Relaxed surfaces of Ba3TeO6 (R-3)

Miller indices refer to the conventional cell with roughly a = 10.1 Å, c = 12.4 Å. A slab's termination, or an adsorbate's site, needn't be the most stable one. Unless it was free, the lattice is the bulk crystal's, which may come from another functional.

A (01-12) slab (18 Ba, 36 O and 6 Te atoms), relaxed in r2SCAN+rVV10:
60
Lattice="7.1841 0 0 0 10.3235 0 0 0 29.638" pbc="T T F"
O 0.077 5.701 8.112
O 3.107 0.851 8.212
Ba 0.462 1.057 8.326
Ba 1.549 7.691 8.426
Ba 3.516 3.353 8.772
O 3.905 8.571 8.992
O 0.868 3.231 9.132
O 5.553 0.499 9.644
O 2.246 5.51 9.735
Te 0.327 4.955 9.817
Te 3.664 10.276 9.84
O 5.63 4.423 9.951
O 1.719 9.835 10.052
Ba 4.382 6.617 10.728
O 7.141 6.733 10.66
O 3.415 1.664 10.777
Ba 6.873 9.273 11.501
O 4.154 9.407 11.517
O 0.572 4.241 11.611
Ba 5.739 2.523 11.781
Ba 2.157 2.577 12.845
O 0.076 0.97 13.181
O 3.603 6.143 13.191
Ba 0.835 6.192 13.274
O 4.527 3.561 13.797
O 0.936 8.76 13.77
Ba 3.588 8.734 13.913
O 2.307 0.615 14.743
Te 0.466 0 14.819
Te 4.058 5.162 14.819
O 5.903 5.814 14.774
O 2.214 4.509 14.864
O 5.809 9.708 14.895
Ba 4.529 1.589 15.725
O 3.589 6.762 15.841
O 7.181 1.563 15.868
Ba 0.098 4.131 16.364
O 4.513 4.18 16.447
O 0.857 9.353 16.457
Ba 5.96 7.746 16.793
Ba 2.377 7.801 17.857
O 0.361 6.083 18.027
O 3.962 0.917 18.121
Ba 1.243 1.05 18.137
Ba 3.735 3.707 18.91
O 4.701 8.659 18.861
O 0.976 3.59 18.978
O 6.398 0.488 19.586
O 2.487 5.9 19.687
Te 4.453 0.048 19.798
Te 0.605 5.369 19.821
O 5.871 4.813 19.903
O 2.563 9.824 19.994
O 0.065 7.092 20.506
O 4.212 1.753 20.646
Ba 4.6 6.97 20.866
Ba 6.567 2.633 21.212
Ba 0.471 9.267 21.312
O 5.01 9.472 21.426
O 0.856 4.622 21.526

A (12-32) slab (24 Ba, 48 O and 8 Te atoms), relaxed in r2SCAN+rVV10 with the first 32 atoms held:
80
Lattice="9.9937 0 0 -0.3352 12.5727 0 0 0 27.0865" pbc="T T F"
O 0.7 5.673 11.589
O 0.476 11.996 11.561
O 8.003 5.08 11.788
O 7.839 11.404 11.851
Ba 2.814 0.981 12.083
Te 9.658 4.096 12.07
Ba 6.509 7.211 12.057
Te 9.491 10.383 12.07
O 1.149 9.361 12.289
O 1.321 3.112 12.352
O 8.623 2.52 12.552
O 8.512 8.769 12.579
Ba 6.187 3.495 12.999
O 4.51 5.627 13.132
O 4.292 11.867 13.153
Ba 3.537 9.318 13.294
Ba 0.454 7.209 13.792
O 9.693 4.66 13.933
O 9.474 10.899 13.955
Ba 8.133 0.459 14.087
O 5.697 1.434 14.535
O 5.473 7.757 14.507
O 3.006 0.842 14.735
O 2.842 7.165 14.797
Ba 1.512 2.973 15.003
Te 4.494 6.144 15.016
Ba 7.476 9.316 15.03
Te 4.326 12.431 15.016
O 6.146 5.123 15.236
O 5.982 11.447 15.298
O 3.515 4.531 15.525
O 3.291 10.854 15.498
Ba 1.048 3.048 8.014
Ba 7.888 8.959 8.233
O 5.812 3.197 8.302
O 0.532 0.836 8.35
O 9.025 6.904 8.408
O 5.457 9.702 8.539
O 2.843 9.223 8.875
O 3.224 2.92 9.027
Ba 1.518 11.477 9.048
Ba 7.58 5.047 9.094
O 6.069 7.268 9.339
Te 4.435 8.308 9.297
Te 4.88 2.068 9.424
O 3.441 6.724 9.433
O 3.955 0.4 9.607
O 6.466 1.124 9.857
Ba 0.873 7.64 9.928
O 9.651 3.58 10.174
O 9.424 9.901 10.153
Ba 8.965 0.987 10.336
Ba 5.524 11.386 10.777
Ba 3.077 4.808 11.094
O 4.628 8.834 11.085
O 4.706 2.73 11.176
O 9.615 1.224 15.91
O 9.357 7.693 16.002
Ba 0.915 11.718 15.992
Ba 8.461 5.14 16.31
Ba 5.355 2.967 16.751
O 4.669 0.374 16.912
O 4.561 6.625 16.934
O 7.854 2.83 17.229
Ba 3.118 8.887 17.159
O 0.371 3.554 17.48
Te 9.44 1.886 17.663
O 7.916 9.259 17.748
O 0.55 9.803 17.653
Te 9.55 8.218 17.789
Ba 2.473 5.05 18.038
Ba 6.405 11.48 17.993
O 1.102 1.034 18.059
O 1.148 7.304 18.212
O 8.528 6.825 18.548
O 3.794 3.118 18.736
O 4.96 9.623 18.678
O 8.508 0.757 18.784
Ba 6.097 7.568 18.854
Ba 3.279 0.906 19.073

A (01-12) slab (30 Ba, 60 O and 10 Te atoms), relaxed in r2SCAN+rVV10 with the first 38 atoms held:
100
Lattice="7.1841 0 0 0 10.3235 0 0 0 39.6208" pbc="T T F"
O 2.217 4.51 14.889
O 5.803 9.723 14.94
Ba 4.5 1.573 15.756
O 3.602 6.777 15.82
O 0.011 1.569 15.877
Ba 0.119 4.138 16.362
O 4.538 4.198 16.45
O 0.874 9.355 16.458
Ba 5.972 7.727 16.747
Ba 2.378 7.758 17.883
O 3.812 0.964 18.179
O 0.292 6.131 18.172
Ba 1.047 1.024 18.267
O 1.155 3.592 18.752
O 4.748 8.708 18.809
Ba 3.85 3.589 18.873
O 6.133 0.651 19.741
O 2.547 5.762 19.689
Te 4.292 0 19.81
Te 0.699 5.162 19.81
O 6.036 4.561 19.932
O 2.45 9.672 19.88
Ba 4.733 6.734 20.748
O 3.835 1.615 20.812
O 0.244 6.731 20.868
O 1.107 4.193 21.449
Ba 0.352 9.299 21.353
O 4.771 9.36 21.442
Ba 6.205 2.565 21.738
Ba 2.612 2.597 22.874
O 0.525 0.969 23.163
O 4.045 6.125 23.17
Ba 1.28 6.186 23.259
O 1.388 8.754 23.744
O 4.981 3.547 23.8
Ba 4.083 8.751 23.865
O 2.78 0.601 24.681
O 6.366 5.813 24.732
O 0.074 5.702 8.108
O 3.106 0.85 8.213
Ba 0.46 1.055 8.326
Ba 1.547 7.69 8.425
Ba 3.517 3.35 8.772
O 3.904 8.57 8.985
O 0.87 3.231 9.122
O 5.553 0.499 9.644
O 2.244 5.509 9.733
Te 0.326 4.951 9.812
Te 3.664 10.273 9.839
O 5.629 4.419 9.947
O 1.719 9.831 10.053
Ba 4.384 6.616 10.721
O 7.14 6.729 10.657
O 3.413 1.659 10.78
Ba 6.875 9.274 11.502
O 4.156 9.398 11.513
O 0.569 4.234 11.603
Ba 5.731 2.524 11.791
Ba 2.15 2.573 12.846
O 0.057 0.965 13.19
O 3.596 6.122 13.179
Ba 0.845 6.188 13.259
O 4.514 3.539 13.815
O 0.911 8.752 13.78
Ba 3.581 8.733 13.909
O 2.31 0.608 14.703
O 5.904 5.812 14.741
Te 0.468 0.003 14.83
Te 4.062 5.159 14.814
Te 4.522 5.164 24.807
Te 0.931 10.32 24.791
O 2.679 4.511 24.88
O 6.273 9.716 24.918
Ba 5.002 1.591 25.712
O 0.488 1.572 25.84
O 4.069 6.784 25.806
Ba 0.554 4.136 26.362
O 4.987 4.201 26.442
O 1.342 9.358 26.431
Ba 6.433 7.751 26.775
Ba 2.852 7.799 27.83
O 0.83 6.09 28.017
O 4.427 0.926 28.108
Ba 1.708 1.05 28.118
O 5.17 8.665 28.84
Ba 4.199 3.707 28.9
O 1.443 3.594 28.964
O 6.864 0.492 29.568
O 2.954 5.905 29.674
Te 4.919 0.051 29.782
Te 1.073 5.372 29.809
O 6.339 4.814 29.888
O 3.031 9.824 29.976
O 0.529 7.092 30.499
O 4.679 1.754 30.635
Ba 5.066 6.974 30.849
Ba 7.036 2.634 31.196
Ba 0.939 9.269 31.295
O 5.477 9.473 31.408
O 1.325 4.622 31.513
